Relaxed surfaces of MgHf2O5 (Cmcm)

Miller indices refer to the conventional cell with roughly a = 3.9 Å, b = 10.3 Å, c = 10.5 Å. A slab's termination, or an adsorbate's site, needn't be the most stable one. Unless it was free, the lattice is the bulk crystal's, which may come from another functional.

A (110) slab (12 Hf, 6 Mg and 30 O atoms), relaxed in r2SCAN:
48
Lattice="5.5149 0 0 0 10.4068 0 0 0 24.6412" pbc="T T F"
O 2.288 2.602 7.505
O 1.266 5.842 7.585
O 1.266 9.768 7.585
Mg 2.284 7.805 8.077
Hf 2.673 0.75 8.185
Hf 2.673 4.453 8.185
O 3.681 6.375 8.268
O 3.681 9.236 8.268
O 4.51 1.164 8.901
O 4.51 4.04 8.901
Hf 5.413 5.893 9.038
Hf 5.413 9.717 9.038
O 0.75 7.805 9.493
Mg 0.146 2.602 9.568
O 1.542 0.908 9.796
O 1.542 4.296 9.796
O 5.264 5.829 11.146
O 5.264 9.781 11.146
Mg 0.93 7.805 11.546
O 0.405 2.602 11.611
Hf 1.341 0.71 11.873
Hf 1.341 4.493 11.873
O 2.246 6.375 12.021
O 2.246 9.236 12.021
O 3.117 1.171 12.62
O 3.117 4.032 12.62
Hf 4.022 5.914 12.768
Hf 4.022 9.697 12.768
O 4.958 7.805 13.03
Mg 4.434 2.602 13.095
O 0.1 0.626 13.496
O 0.1 4.578 13.496
O 3.822 6.111 14.845
O 3.822 9.499 14.845
O 4.613 2.602 15.149
Mg 5.217 7.805 15.073
Hf 5.465 0.69 15.603
Hf 5.465 4.514 15.603
O 0.854 6.367 15.74
O 0.854 9.243 15.74
O 1.683 1.171 16.373
O 1.683 4.032 16.373
Hf 2.69 5.954 16.457
Hf 2.69 9.656 16.457
Mg 3.079 2.602 16.564
O 4.097 0.638 17.056
O 4.097 4.565 17.056
O 3.075 7.805 17.137

A (100) slab (24 Hf, 12 Mg and 60 O atoms), relaxed in r2SCAN:
96
Lattice="10.2971 0 0 0 10.4068 0 0 0 24.8821" pbc="T T F"
O 0.454 1.169 7.393
O 8.073 2.602 7.411
O 0.454 4.035 7.393
O 9.843 6.372 7.393
O 2.224 7.805 7.411
O 9.843 9.238 7.393
O 2.995 0.711 7.526
O 2.995 4.492 7.526
O 7.302 5.914 7.526
O 7.302 9.696 7.526
Hf 8.818 0.696 7.589
Hf 8.818 4.508 7.589
Hf 1.479 5.899 7.589
Hf 1.479 9.711 7.589
Mg 1.827 2.602 7.673
Mg 8.47 7.805 7.673
Hf 3.742 0.714 9.39
O 5.668 1.182 9.407
O 5.668 4.021 9.407
Hf 3.742 4.489 9.39
Hf 6.555 5.918 9.39
O 4.629 6.386 9.407
O 4.629 9.225 9.407
Hf 6.555 9.693 9.39
O 8.366 0.763 9.502
O 2.779 2.602 9.534
Mg 7.057 2.602 9.498
O 8.366 4.441 9.502
O 1.931 5.966 9.502
Mg 3.24 7.805 9.498
O 7.518 7.805 9.534
O 1.931 9.644 9.502
O 3.159 0.651 11.411
Mg 1.911 2.602 11.443
O 3.159 4.552 11.411
O 7.138 5.855 11.411
Mg 8.386 7.805 11.443
O 7.138 9.755 11.411
Hf 8.89 0.711 11.512
O 0.51 1.181 11.484
O 7.942 2.602 11.5
O 0.51 4.022 11.484
Hf 8.89 4.493 11.512
Hf 1.407 5.914 11.512
O 9.787 6.384 11.484
O 2.355 7.805 11.5
O 9.787 9.226 11.484
Hf 1.407 9.696 11.512
Hf 3.742 0.711 13.37
O 5.658 1.181 13.398
O 2.794 2.602 13.382
Mg 7.059 2.602 13.439
O 5.658 4.022 13.398
Hf 3.742 4.493 13.37
Hf 6.555 5.914 13.37
O 4.639 6.384 13.398
Mg 3.238 7.805 13.439
O 7.504 7.805 13.382
O 4.639 9.226 13.398
Hf 6.555 9.696 13.37
O 8.308 0.651 13.471
O 8.308 4.552 13.471
O 1.989 5.855 13.471
O 1.989 9.755 13.471
O 7.928 2.602 15.348
O 2.37 7.805 15.348
O 3.218 0.763 15.38
Mg 1.908 2.602 15.384
O 3.218 4.441 15.38
O 7.079 5.966 15.38
Mg 8.389 7.805 15.384
O 7.079 9.644 15.38
Hf 8.891 0.714 15.492
O 0.52 1.182 15.475
O 0.52 4.021 15.475
Hf 8.891 4.489 15.492
Hf 1.406 5.918 15.492
O 9.777 6.386 15.475
O 9.777 9.225 15.475
Hf 1.406 9.693 15.492
Mg 6.975 2.602 17.209
Mg 3.322 7.805 17.209
Hf 3.669 0.696 17.293
Hf 3.669 4.508 17.293
Hf 6.628 5.899 17.293
Hf 6.628 9.711 17.293
O 8.144 0.711 17.356
O 8.144 4.492 17.356
O 2.153 5.914 17.356
O 2.153 9.696 17.356
O 5.603 1.169 17.489
O 2.925 2.602 17.471
O 5.603 4.035 17.489
O 4.694 6.372 17.489
O 7.372 7.805 17.471
O 4.694 9.238 17.489

A (001) slab (4 Hf, 2 Mg and 10 O atoms), relaxed in r2SCAN with the first 6 atoms held:
16
Lattice="3.9528 0 0 1.9764 5.1486 0 0 0 23.9871" pbc="T T F"
O 3.953 3.154 10.801
Hf 1.976 3.739 10.813
O 3.953 0.505 11.284
Mg 3.953 1.909 12.703
O 1.976 2.798 12.703
O 3.953 0.505 14.123
O 3.953 2.489 7.614
Mg 1.976 3.059 7.73
O 1.976 4.637 8.864
Hf 3.953 1.408 9.361
O 1.976 1.959 9.453
O 3.953 3.146 14.599
Hf 1.976 3.689 14.682
Hf 3.953 1.334 15.898
O 1.976 1.924 16.003
O 1.976 4.663 16.474

A (023) slab (16 Hf, 8 Mg and 40 O atoms), relaxed in r2SCAN:
64
Lattice="3.9528 0 0 1.9764 18.6245 0 0 0 26.1558" pbc="T T F"
O 3.953 2.919 7.476
O 1.976 8.94 8.032
O 3.953 6.188 8.149
O 1.976 0.541 8.244
O 1.976 12.947 8.323
Mg 1.976 6.983 8.385
Hf 3.953 1.235 8.495
Hf 3.953 4.338 8.847
Hf 1.976 10.611 8.792
O 3.953 11.203 8.908
Hf 3.953 13.384 8.872
O 3.953 15.3 9.339
Mg 3.953 17.388 9.252
O 1.976 4.62 9.402
O 1.976 17.887 9.625
O 3.953 2.393 10.019
O 1.976 7.202 10.399
O 1.976 10.413 10.797
O 3.953 13.113 10.813
O 3.953 4.862 11.179
Mg 3.953 11.122 11.335
Hf 1.976 5.361 11.385
O 3.953 17.191 11.394
Hf 3.953 15.019 11.557
Hf 1.976 17.72 11.681
O 1.976 15.465 11.761
Mg 3.953 2.851 11.925
Hf 1.976 8.486 11.857
O 3.953 9.055 12.146
O 3.953 0.922 12.416
O 1.976 3.558 12.582
O 1.976 6.726 12.909
O 3.953 11.533 13.247
O 3.953 14.701 13.574
O 1.976 17.337 13.74
O 1.976 9.204 14.01
Mg 1.976 15.408 14.231
Hf 3.953 9.773 14.299
O 3.953 2.794 14.394
Hf 3.953 0.539 14.475
Hf 1.976 3.239 14.599
O 1.976 1.068 14.762
Mg 1.976 7.136 14.821
Hf 3.953 12.898 14.771
O 1.976 13.397 14.977
O 1.976 5.146 15.342
O 3.953 7.845 15.359
O 3.953 11.056 15.757
O 1.976 15.865 16.137
O 3.953 0.371 16.53
O 1.976 2.959 16.817
O 3.953 13.639 16.754
Mg 1.976 0.871 16.904
O 1.976 7.055 17.248
Hf 1.976 4.874 17.284
Hf 1.976 13.921 17.309
Hf 3.953 7.648 17.363
Hf 1.976 17.024 17.661
O 3.953 5.311 17.833
Mg 3.953 11.276 17.771
O 3.953 17.718 17.912
O 1.976 12.071 18.007
O 3.953 9.319 18.124
O 1.976 15.339 18.68
